Relaxed structures from a DFT study of these cases:
- MoCl5 adsorbed on a full inhibitor layer of ethanol (bound by EtOH + OH* → C2H5O* + H2O; 4.1 per nm²) on amorphous TiO2 with 4.1 OH per nm²
- the reaction [C2H5O]* + MoCl5 → Cl* + [C2H5O]MoCl4 at a full inhibitor layer of ethanol (bound by EtOH + OH* → C2H5O* + H2O; 4.1 per nm²) on amorphous TiO2 with 4.1 OH per nm²
- the reaction MoCl5 → MoCl4* + Cl* at a full inhibitor layer of ethanol (bound by EtOH + OH* → C2H5O* + H2O; 4.1 per nm²) on amorphous TiO2 with 4.1 OH per nm²
- MoCl5 adsorbed on a full inhibitor layer of ethanol (bound by EtOH + OH* → C2H5O* + H2O; 4.1 per nm²), less one molecule per cell, on amorphous TiO2 with 4.1 OH per nm²
- the reaction MoCl5 → MoCl4* + Cl* at a full inhibitor layer of ethanol (bound by EtOH + OH* → C2H5O* + H2O; 4.1 per nm²), less one molecule per cell, on amorphous TiO2 with 4.1 OH per nm²
- the reaction [C2H5O]* + MoCl5 → Cl* + [C2H5O]MoCl4 at a full inhibitor layer of ethanol (bound by EtOH + OH* → C2H5O* + H2O; 4.1 per nm²), less one molecule per cell, on amorphous TiO2 with 4.1 OH per nm²
- the reaction O-H* + MoCl5 → O-MoCl4* + HCl at a full inhibitor layer of ethanol (bound by EtOH + OH* → C2H5O* + H2O; 4.1 per nm²), less one molecule per cell, on amorphous TiO2 with 4.1 OH per nm²

They can include metastable forms and reference structures, such as a clean host or a free molecule. Learned potentials proposed many of the starting structures, and made any amorphous part.

A slab (C12H30O75Ti36), relaxed in r2SCAN+rVV10 with the first 47 atoms held:
153
Lattice="13 0 0 -6.5 11.2583 0 0 0 27.5" pbc="T T F"
O 7.145 3.862 6
O -3.152 5.491 6.403
O 4.19 3.112 6.476
O 3.922 0.177 6.751
Ti 8.773 4.061 6.781
O -2.293 8.465 6.923
O 9.6 2.466 7.042
Ti 5.65 3.967 7.069
Ti -2.344 6.75 7.476
Ti 3.905 1.723 7.724
O 5.365 5.664 7.66
Ti -2.189 10.043 7.885
O -0.652 6.258 7.987
Ti 9.406 1.253 8.396
O 8.118 4.448 8.43
O 4.618 8.38 8.356
O 4.009 11.092 8.418
O 5.609 2.754 8.466
O 7.615 0.843 8.588
O 2.293 1.978 8.579
O -0.467 9.516 8.633
O -3.709 9.711 8.83
Ti 5.281 6.845 9.042
O 4.681 0.531 9.054
O -3.212 6.684 9.059
O 7.301 7.459 9.077
O 1.489 4.777 9.332
O 6.505 10.214 9.357
Ti 4.756 9.804 9.48
Ti 6.247 1.338 9.596
Ti 8.244 5.801 9.605
Ti 0.101 5.889 9.558
Ti -5.105 9.102 9.731
O 9.809 2.031 9.945
O 3.756 6.204 9.909
Ti 1.299 1.832 10.098
Ti 0.307 9.35 10.187
O 2.165 9.78 10.227
O -0.526 1.768 10.281
O 6.402 5.481 10.282
O 0.693 7.411 10.531
Ti 2.87 4.807 10.566
O -1.097 5.112 10.661
O 4.293 3.589 10.766
O 5.373 8.192 10.752
O -0.17 11.157 10.923
O 1.778 0.325 10.963
O 6.792 2.588 11.074
Ti 10.992 1.404 11.187
O 8.902 5.029 11.151
O 1.804 3.076 11.331
O -1.369 8.979 11.3
O 4.394 10.718 11.269
Ti 5.8 4.268 11.449
O -4.402 8.735 11.428
Ti -2.45 4.919 11.816
Ti 2.667 10.099 11.948
O 10.708 3.041 12.136
O 1.997 5.452 12.127
O 8.777 0.707 12.177
Ti -2.845 8.594 12.292
O 4.701 5.641 12.385
Ti 1.491 7.27 12.375
Ti 5.056 7.557 12.383
O 3.143 8.181 12.421
O 0.938 9.399 12.427
O -2.453 6.757 12.499
Ti -0.718 10.447 12.646
Ti 2.196 0.137 12.726
Ti 7.468 1.835 12.669
O -2.686 10.562 12.767
O 6.813 7.03 12.988
O 11.957 1.197 13.062
Ti 1.887 3.488 13.192
O 6.318 3.94 13.332
O 6.162 0.824 13.369
O 2.255 1.708 13.545
O 5.481 9.008 13.543
O -5.533 10.369 13.602
O -2.225 4.733 13.777
O 0.599 7.036 13.847
Ti -1.433 2.975 13.858
O 0.281 3.595 13.975
Ti 7.354 8.383 14.001
Ti 5.496 10.856 13.975
O 8.399 2.679 14.085
O -3.709 8.195 14.062
O -1.058 9.208 14.096
O 3.551 10.634 14.125
Ti 4.763 5.026 14.213
O 3.249 4.078 14.272
Ti -2.932 6.425 14.333
O 4.351 6.747 14.716
O 8.533 5.683 14.899
Ti 7.476 4.22 14.989
Ti -0.132 8.222 15.236
O 10.821 2.411 15.387
O 7.848 0.449 15.494
H 5.534 1.955 15.476
O 12.522 0.007 15.617
O -1.554 6.656 15.565
O 1.512 8.963 15.581
O 5.921 4.768 15.672
O 6.84 8.082 15.704
Ti 2.804 10.183 15.716
H -0.447 10.792 15.732
Ti 9.066 1.95 15.757
H 0.599 5.09 15.893
H 1.404 1.923 15.959
H -5.046 10.702 15.984
Ti 5.093 7.67 16.129
C 6.639 0.277 16.263
C 5.788 1.514 16.442
O 8.265 3.322 16.497
H -1.831 4.848 16.521
O 4.136 9.16 16.464
H -2.527 9.86 16.457
C -5.862 11.239 16.483
C -1.287 5.784 16.683
C 1.074 1.384 16.848
C 0.199 5.53 16.806
H 4.846 1.202 16.901
O -0.86 8.733 16.865
O 9.667 0.458 17.002
H 0.743 6.454 17.035
H 6.24 2.268 17.084
H -2.856 8.243 17.066
C -2.178 9.103 17.178
H 0.407 11.105 17.237
H 0.258 1.94 17.31
H -6.136 10.655 17.369
H 1.909 1.338 17.552
H 0.385 4.844 17.635
H -1.681 6.272 17.579
O 4.95 6.82 17.703
H 11.174 1.487 17.941
H 4.832 10.983 17.947
C 10.624 0.548 18.055
C -2.256 9.641 18.594
H 3.321 7.594 18.688
H -1.613 10.516 18.711
H -3.282 9.929 18.836
C 4.278 7.105 18.91
H -1.931 8.883 19.309
H 5.317 8.947 19.317
C 9.914 0.482 19.39
H 4.062 6.151 19.404
H 9.199 1.301 19.49
H 2.874 10.796 19.487
C 5.122 7.99 19.807
H 6.077 7.513 20.029
H 10.636 0.551 20.206
H 4.602 8.186 20.748

A slab (C12Cl5H30MoO75Ti36, net moment 1 μB), relaxed in r2SCAN+rVV10 with the first 47 atoms held:
159
Lattice="13 0 0 -6.5 11.2583 0 0 0 27.5" pbc="T T F"
O 7.145 3.862 6
O -3.152 5.491 6.403
O 4.19 3.112 6.476
O 3.922 0.177 6.751
Ti 8.773 4.061 6.781
O -2.293 8.465 6.923
O 9.6 2.466 7.042
Ti 5.65 3.967 7.069
Ti -2.344 6.75 7.476
Ti 3.905 1.723 7.724
O 5.365 5.664 7.66
Ti -2.189 10.043 7.885
O -0.652 6.258 7.987
Ti 9.406 1.253 8.396
O 8.118 4.448 8.43
O 4.618 8.38 8.356
O 4.009 11.092 8.418
O 5.609 2.754 8.466
O 7.615 0.843 8.588
O 2.293 1.978 8.579
O -0.467 9.516 8.633
O -3.709 9.711 8.83
Ti 5.281 6.845 9.042
O 4.681 0.531 9.054
O -3.212 6.684 9.059
O 7.301 7.459 9.077
O 1.489 4.777 9.332
O 6.505 10.214 9.357
Ti 4.756 9.804 9.48
Ti 6.247 1.338 9.596
Ti 8.244 5.801 9.605
Ti 0.101 5.889 9.558
Ti -5.105 9.102 9.731
O 9.809 2.031 9.945
O 3.756 6.204 9.909
Ti 1.299 1.832 10.098
Ti 0.307 9.35 10.187
O 2.165 9.78 10.227
O -0.526 1.768 10.281
O 6.402 5.481 10.282
O 0.693 7.411 10.531
Ti 2.87 4.807 10.566
O -1.097 5.112 10.661
O 4.293 3.589 10.766
O 5.373 8.192 10.752
O -0.17 11.157 10.923
O 1.778 0.325 10.963
O 6.798 2.583 11.096
Ti 10.982 1.386 11.186
O 8.916 5.046 11.156
O 1.802 3.07 11.342
O -1.36 8.967 11.293
O 4.426 10.695 11.27
Ti 5.797 4.256 11.431
O -4.367 8.733 11.419
Ti -2.442 4.927 11.828
Ti 2.681 10.092 11.949
O 8.88 0.719 12.148
O 10.702 3.046 12.128
O 1.948 5.453 12.114
Ti -2.813 8.607 12.3
O 4.649 5.623 12.362
Ti 1.493 7.269 12.383
Ti 5.048 7.52 12.363
O 3.14 8.165 12.399
O 0.948 9.404 12.425
O -2.417 6.756 12.528
Ti 2.197 0.127 12.718
Ti 7.576 1.844 12.681
Ti -0.687 10.464 12.658
O -2.664 10.593 12.754
O 6.813 6.995 12.949
O 11.903 1.198 13.06
Ti 1.798 3.458 13.204
O 6.232 3.985 13.322
O 6.326 0.763 13.433
O 5.482 8.96 13.532
O -5.543 10.336 13.545
O 2.181 1.689 13.566
O -2.265 4.707 13.809
Ti -1.556 2.934 13.876
O 0.66 7.074 13.907
Ti 5.498 10.821 13.915
O 8.341 2.8 14.024
O 0.163 3.531 13.975
Ti 7.34 8.347 13.97
O -3.722 8.183 14.058
O -1.084 9.208 14.081
O 3.569 10.604 14.068
Ti 4.701 4.982 14.196
O 3.155 4.067 14.269
Ti -2.952 6.435 14.335
O 4.329 6.717 14.674
O 8.49 5.648 14.842
Ti 7.436 4.199 14.871
Ti -0.106 8.279 15.232
H 5.722 2.028 15.328
O 10.635 2.269 15.42
O -1.562 6.714 15.538
O 1.519 9.167 15.45
O 5.87 4.715 15.645
H -0.112 10.942 15.574
O 6.015 11.235 15.557
O 6.857 8.016 15.68
Ti 2.907 10.213 15.704
H 0.716 5.286 15.798
H -4.964 11.036 15.761
O 8.098 0.743 15.894
Ti 5.119 7.566 16.087
H 0.958 2.163 16.175
C 6.742 0.405 16.299
C 5.798 1.578 16.318
H -1.718 4.79 16.258
O 4.144 9.061 16.32
C 0.668 0.041 16.375
H 4.801 1.195 16.555
Ti 9.416 1.863 16.64
C -1.258 5.733 16.555
H -3.388 8.78 16.617
C 0.23 5.566 16.733
H -2.705 10.406 16.712
O 8.237 3.512 16.762
O -0.655 8.72 16.909
C 0.833 1.423 16.967
H 6.042 2.327 17.064
H 0.676 6.484 17.127
H 2.811 6.49 17.149
H -5.921 10.531 17.15
O 10.074 0.191 17.275
C -2.915 9.5 17.286
H 0.295 11.173 17.274
H 0.413 4.779 17.469
H 3.669 5 17.549
H -1.737 6.057 17.48
H 1.722 1.444 17.602
H -0.033 1.698 17.571
O 4.807 6.702 17.636
C 3.556 6.055 17.83
C -1.635 8.947 17.882
Cl 8.517 6.251 18.03
H 5.231 10.529 18.037
H -3.623 9.743 18.081
Cl 10.642 3.22 18.282
H -1.842 8.015 18.425
C 4.332 11.013 18.416
Mo 8.186 4.043 18.555
H -1.224 9.655 18.615
H 3.22 9.198 18.661
H 11.114 0.644 18.983
Cl 7.939 1.657 18.979
Cl 6.01 4.307 19
C 3.086 6.183 19.263
C 3.525 10.056 19.261
H 2.148 5.639 19.396
H 2.917 7.226 19.53
H 2.646 10.541 19.68
H 3.825 5.77 19.948
H 4.144 9.686 20.081
Cl 8.906 4.285 20.707

A slab (C12Cl5H30MoO75Ti36, net moment 1 μB), relaxed in r2SCAN+rVV10 with the first 47 atoms held:
159
Lattice="13 0 0 -6.5 11.2583 0 0 0 27.5" pbc="T T F"
O 7.145 3.862 6
O -3.152 5.491 6.403
O 4.19 3.112 6.476
O 3.922 0.177 6.751
Ti 8.773 4.061 6.781
O -2.293 8.465 6.923
O 9.6 2.466 7.042
Ti 5.65 3.967 7.069
Ti -2.344 6.75 7.476
Ti 3.905 1.723 7.724
O 5.365 5.664 7.66
Ti -2.189 10.043 7.885
O -0.652 6.258 7.987
Ti 9.406 1.253 8.396
O 8.118 4.448 8.43
O 4.618 8.38 8.356
O 4.009 11.092 8.418
O 5.609 2.754 8.466
O 7.615 0.843 8.588
O 2.293 1.978 8.579
O -0.467 9.516 8.633
O -3.709 9.711 8.83
Ti 5.281 6.845 9.042
O 4.681 0.531 9.054
O -3.212 6.684 9.059
O 7.301 7.459 9.077
O 1.489 4.777 9.332
O 6.505 10.214 9.357
Ti 4.756 9.804 9.48
Ti 6.247 1.338 9.596
Ti 8.244 5.801 9.605
Ti 0.101 5.889 9.558
Ti -5.105 9.102 9.731
O 9.809 2.031 9.945
O 3.756 6.204 9.909
Ti 1.299 1.832 10.098
Ti 0.307 9.35 10.187
O 2.165 9.78 10.227
O -0.526 1.768 10.281
O 6.402 5.481 10.282
O 0.693 7.411 10.531
Ti 2.87 4.807 10.566
O -1.097 5.112 10.661
O 4.293 3.589 10.766
O 5.373 8.192 10.752
O -0.17 11.157 10.923
O 1.778 0.325 10.963
O 6.801 2.568 11.132
Ti 10.988 1.399 11.184
O 8.902 5.043 11.159
O 1.802 3.079 11.327
O -1.375 8.975 11.282
O 4.39 10.719 11.264
Ti 5.813 4.241 11.426
O -4.364 8.74 11.423
Ti -2.449 4.94 11.823
Ti 2.662 10.113 11.956
O 10.675 3.047 12.128
O 1.978 5.457 12.119
O 8.813 0.759 12.21
Ti -2.813 8.607 12.321
O 4.688 5.614 12.356
Ti 1.487 7.274 12.37
Ti 5.038 7.543 12.373
O 3.132 8.195 12.39
O 0.934 9.411 12.422
O -2.436 6.757 12.529
Ti -0.706 10.46 12.635
Ti 2.184 0.127 12.721
O -2.675 10.607 12.749
Ti 7.545 1.892 12.783
O 11.943 1.203 13.04
O 6.787 7.006 12.986
Ti 1.828 3.473 13.188
O 6.322 3.949 13.335
O 6.281 0.79 13.403
O 2.192 1.699 13.545
O 5.459 8.99 13.531
O -5.553 10.343 13.564
Ti -1.496 2.953 13.839
O -2.266 4.711 13.791
O 0.596 7.051 13.846
Ti 5.485 10.847 13.944
O 0.209 3.585 13.957
Ti 7.325 8.364 14
O -1.14 9.155 14.011
O -3.742 8.166 14.08
O 3.543 10.637 14.068
Ti 4.675 5.042 14.182
O 3.181 4.063 14.268
O 8.319 2.679 14.354
Ti -2.947 6.422 14.354
O 4.23 6.752 14.62
Ti 7.367 4.255 14.937
O 8.512 5.63 14.885
H 5.587 1.987 15.233
Ti -0.164 8.245 15.202
O 10.714 2.299 15.347
O 1.455 9.102 15.403
O 12.542 0.02 15.567
O 5.824 4.866 15.646
O -1.541 6.628 15.554
H -0.336 10.832 15.584
O 6.787 8.053 15.686
Ti 2.79 10.231 15.668
O 7.914 0.579 15.774
H 0.919 5.437 15.771
H -4.979 10.849 15.836
H 1.346 2.053 15.875
Ti 5.023 7.619 16.058
C 6.562 0.338 16.241
C 5.622 1.521 16.217
Ti 9.167 1.988 16.198
H -1.424 4.663 16.17
O 4.069 9.108 16.327
C 0.699 0.063 16.385
H 4.617 1.13 16.401
C -1.1 5.643 16.521
H -3.482 8.815 16.631
O 7.922 3.431 16.748
C 0.401 5.666 16.702
C 1.062 1.485 16.759
O -0.776 8.726 16.84
H 5.821 2.261 16.985
O 9.858 0.345 17.09
H 0.751 6.626 17.098
H -2.841 10.411 17.051
H 0.231 1.994 17.25
H 0.127 11.173 17.247
H -5.991 10.707 17.27
H 1.912 1.472 17.447
H 0.674 4.907 17.439
C -3.018 9.401 17.426
H -1.625 5.846 17.456
O 4.748 6.874 17.652
H 4.955 10.51 17.726
C -1.714 8.773 17.878
C 10.922 0.144 18.042
H 11.601 0.993 17.985
Cl 8.329 6.117 18.038
Cl 10.251 3.174 18.13
H -1.901 7.761 18.26
H -3.719 9.455 18.262
Mo 7.865 3.911 18.599
H 3.47 8.075 18.709
H -1.278 9.352 18.703
Cl 5.685 4.354 18.936
C 4.25 7.325 18.895
Cl 7.401 1.665 19.141
H 5.831 8.748 19.235
H 3.785 6.47 19.398
C 3.884 11.228 19.441
H 3.16 10.411 19.48
C 5.362 7.903 19.745
H 9.904 0.873 19.809
H 6.128 7.151 19.934
H 4.715 10.979 20.105
Cl 8.685 4.236 20.697
H 4.964 8.253 20.7

A slab (C12H30O75Ti36), relaxed in r2SCAN+rVV10 with the first 47 atoms held:
153
Lattice="13 0 0 -6.5 11.2583 0 0 0 27.5" pbc="T T F"
O 7.145 3.862 6
O -3.152 5.491 6.403
O 4.19 3.112 6.476
O 3.922 0.177 6.751
Ti 8.773 4.061 6.781
O -2.293 8.465 6.923
O 9.6 2.466 7.042
Ti 5.65 3.967 7.069
Ti -2.344 6.75 7.476
Ti 3.905 1.723 7.724
O 5.365 5.664 7.66
Ti -2.189 10.043 7.885
O -0.652 6.258 7.987
Ti 9.406 1.253 8.396
O 8.118 4.448 8.43
O 4.618 8.38 8.356
O 4.009 11.092 8.418
O 5.609 2.754 8.466
O 7.615 0.843 8.588
O 2.293 1.978 8.579
O -0.467 9.516 8.633
O -3.709 9.711 8.83
Ti 5.281 6.845 9.042
O 4.681 0.531 9.054
O -3.212 6.684 9.059
O 7.301 7.459 9.077
O 1.489 4.777 9.332
O 6.505 10.214 9.357
Ti 4.756 9.804 9.48
Ti 6.247 1.338 9.596
Ti 8.244 5.801 9.605
Ti 0.101 5.889 9.558
Ti -5.105 9.102 9.731
O 9.809 2.031 9.945
O 3.756 6.204 9.909
Ti 1.299 1.832 10.098
Ti 0.307 9.35 10.187
O 2.165 9.78 10.227
O -0.526 1.768 10.281
O 6.402 5.481 10.282
O 0.693 7.411 10.531
Ti 2.87 4.807 10.566
O -1.097 5.112 10.661
O 4.293 3.589 10.766
O 5.373 8.192 10.752
O -0.17 11.157 10.923
O 1.778 0.325 10.963
O 6.793 2.59 11.072
Ti 10.992 1.404 11.186
O 8.902 5.03 11.151
O 1.806 3.075 11.332
O -1.36 8.976 11.319
O 4.396 10.718 11.27
Ti 5.801 4.267 11.448
O -4.419 8.726 11.425
Ti -2.449 4.916 11.814
Ti 2.666 10.099 11.948
O 10.698 3.04 12.14
O 1.996 5.456 12.127
O 8.773 0.703 12.174
Ti -2.859 8.586 12.276
O 4.701 5.639 12.386
Ti 1.484 7.271 12.378
Ti 5.054 7.556 12.38
O 3.14 8.175 12.421
O 0.939 9.39 12.423
O -2.454 6.757 12.487
Ti 2.208 0.137 12.724
Ti 7.464 1.834 12.667
Ti -0.713 10.435 12.667
O -2.683 10.54 12.778
O 11.976 1.209 13.046
O 6.813 7.024 12.985
Ti 1.901 3.482 13.194
O 6.323 3.94 13.329
O 6.156 0.829 13.365
O 2.274 1.704 13.549
O 5.49 9.007 13.536
O -5.522 10.368 13.592
O -2.197 4.743 13.774
O 0.57 7.03 13.847
Ti -1.421 2.978 13.852
O 0.296 3.587 13.973
O -3.701 8.198 14.046
Ti 7.357 8.379 13.992
Ti 5.514 10.863 13.95
O 8.4 2.673 14.085
O 3.576 10.656 14.105
Ti 4.772 5.027 14.215
O -1.004 9.27 14.177
O 3.257 4.082 14.274
Ti -2.927 6.428 14.322
O 4.366 6.749 14.721
O 8.536 5.684 14.88
Ti 7.484 4.218 14.983
Ti -0.081 8.214 15.257
O 10.832 2.421 15.382
O 7.865 0.442 15.483
H 5.493 1.842 15.457
O 1.6 8.948 15.457
O 12.525 0.023 15.593
O -1.594 6.701 15.59
O 5.929 4.756 15.672
O 6.854 8.083 15.699
Ti 2.836 10.19 15.692
Ti 9.082 1.955 15.754
H 0.41 4.941 15.887
H -0.367 10.726 15.891
H -5.024 10.781 15.932
H 1.318 1.994 16.045
Ti 5.105 7.68 16.13
C 6.705 0.281 16.325
H -2.72 10.056 16.343
C 5.798 1.488 16.443
O 8.28 3.328 16.493
H -2.019 4.916 16.543
O 4.164 9.178 16.47
C -5.86 11.253 16.459
C -1.392 5.8 16.701
C 0.065 5.409 16.808
H -3.345 8.486 16.841
C 1.012 1.393 16.902
O 9.666 0.473 17.003
H 4.889 1.169 16.961
H 6.233 2.307 17.013
H 0.693 6.277 17.033
O -0.566 8.623 16.98
C -2.862 9.395 17.201
H -6.108 10.607 17.31
H 0.544 11.217 17.32
H 0.17 1.886 17.39
H 1.848 1.347 17.605
H 0.194 4.7 17.629
H -1.739 6.314 17.6
O 4.971 6.82 17.699
C -1.532 9.099 17.871
H -3.539 9.879 17.91
H 4.928 11.151 17.879
C 10.585 0.552 18.088
H 10.96 1.579 18.149
H -1.143 10.017 18.337
H 3.341 7.533 18.728
H -1.667 8.373 18.685
C 4.336 7.113 18.925
H 5.291 9.019 19.203
H 3.013 10.384 19.283
C 9.887 0.149 19.368
H 4.199 6.168 19.463
H 9.045 0.811 19.579
C 5.165 8.08 19.746
H 6.151 7.66 19.948
H 10.581 0.189 20.21
H 4.675 8.295 20.698

A slab (C12H30O75Ti36), relaxed in r2SCAN+rVV10 with the first 47 atoms held:
153
Lattice="13 0 0 -6.5 11.2583 0 0 0 27.5" pbc="T T F"
O 7.145 3.862 6
O -3.152 5.491 6.403
O 4.19 3.112 6.476
O 3.922 0.177 6.751
Ti 8.773 4.061 6.781
O -2.293 8.465 6.923
O 9.6 2.466 7.042
Ti 5.65 3.967 7.069
Ti -2.344 6.75 7.476
Ti 3.905 1.723 7.724
O 5.365 5.664 7.66
Ti -2.189 10.043 7.885
O -0.652 6.258 7.987
Ti 9.406 1.253 8.396
O 8.118 4.448 8.43
O 4.618 8.38 8.356
O 4.009 11.092 8.418
O 5.609 2.754 8.466
O 7.615 0.843 8.588
O 2.293 1.978 8.579
O -0.467 9.516 8.633
O -3.709 9.711 8.83
Ti 5.281 6.845 9.042
O 4.681 0.531 9.054
O -3.212 6.684 9.059
O 7.301 7.459 9.077
O 1.489 4.777 9.332
O 6.505 10.214 9.357
Ti 4.756 9.804 9.48
Ti 6.247 1.338 9.596
Ti 8.244 5.801 9.605
Ti 0.101 5.889 9.558
Ti -5.105 9.102 9.731
O 9.809 2.031 9.945
O 3.756 6.204 9.909
Ti 1.299 1.832 10.098
Ti 0.307 9.35 10.187
O 2.165 9.78 10.227
O -0.526 1.768 10.281
O 6.402 5.481 10.282
O 0.693 7.411 10.531
Ti 2.87 4.807 10.566
O -1.097 5.112 10.661
O 4.293 3.589 10.766
O 5.373 8.192 10.752
O -0.17 11.157 10.923
O 1.778 0.325 10.963
O 6.799 2.601 11.051
O 8.905 5.029 11.15
Ti 10.991 1.402 11.187
O 1.8 3.081 11.329
O 4.399 10.716 11.264
Ti 5.803 4.267 11.444
O -4.43 8.727 11.428
O -1.345 8.966 11.35
Ti -2.446 4.912 11.816
Ti 2.67 10.1 11.943
O 10.693 3.036 12.148
O 1.996 5.463 12.127
O 8.787 0.695 12.163
Ti -2.868 8.578 12.269
O 4.707 5.642 12.392
Ti 1.487 7.275 12.372
Ti 5.06 7.561 12.381
O 3.144 8.166 12.425
O 0.95 9.38 12.422
O -2.461 6.751 12.492
Ti 7.465 1.828 12.637
Ti 2.227 0.135 12.722
Ti -0.698 10.418 12.711
O -2.674 10.515 12.796
O 6.823 7.031 12.977
O 11.979 1.208 13.05
Ti 1.9 3.485 13.192
O 6.168 0.841 13.347
O 6.338 3.936 13.313
O 2.306 1.71 13.528
O 5.505 9.026 13.516
O -5.502 10.378 13.602
O -2.185 4.746 13.779
O 0.555 7.027 13.843
Ti -1.426 2.973 13.86
O 0.298 3.571 13.976
O -3.698 8.195 14.042
Ti 7.361 8.389 13.977
Ti 5.53 10.875 13.972
O 8.394 2.623 14.083
O 3.595 10.68 14.128
Ti 4.776 5.023 14.215
O 3.252 4.098 14.273
Ti -2.938 6.421 14.329
O -0.921 9.373 14.282
O 4.409 6.742 14.751
O 8.531 5.645 14.886
Ti 7.482 4.171 14.966
Ti -0.011 8.191 15.263
O 10.809 2.426 15.383
O 1.68 8.893 15.39
H 5.042 0.568 15.467
O 12.566 0.043 15.605
O 7.844 0.371 15.574
O -1.622 6.75 15.595
O 5.921 4.683 15.671
O 6.864 8.072 15.687
Ti 2.879 10.16 15.711
Ti 9.065 1.907 15.751
H 1.65 1.759 15.898
H 5.723 2.109 16.022
H 0.043 4.68 16.013
H -5.082 10.56 16.069
Ti 5.15 7.654 16.175
C 5.565 1.061 16.284
O 8.217 3.258 16.493
O 4.205 9.167 16.482
C -5.849 11.209 16.506
C 6.853 0.35 16.632
H -2.36 5.114 16.63
C 1.228 1.32 16.802
C -1.588 5.885 16.752
C -0.231 5.24 16.907
H 0.138 10.561 16.85
O 9.742 0.464 16.993
H 0.544 5.986 17.101
O -0.317 8.431 17.062
H 4.924 1.045 17.169
H 0.466 1.995 17.193
H 6.786 10.716 17.413
H 7.296 0.792 17.535
H 2.024 1.227 17.544
H 7.723 6.066 17.531
H 11.521 1.275 17.616
H -1.852 6.499 17.615
O 5.133 6.743 17.71
H -0.25 4.552 17.756
C 10.724 0.64 18.011
H 5.635 4.799 18.078
H 2.159 7.927 18.071
H 4.648 10.917 18.239
H 1.856 9.66 18.276
C 0.072 8.428 18.404
C 5.819 5.792 18.498
C 7.305 6.079 18.539
C 1.559 8.662 18.609
H -0.206 7.466 18.86
H -0.504 9.203 18.93
H 9.649 2.237 18.989
H 7.498 7.06 18.978
H 7.818 5.319 19.133
C 10.086 1.266 19.234
H 5.388 5.83 19.505
H 9.297 0.624 19.631
H 1.801 8.59 19.672
H 10.833 1.415 20.016
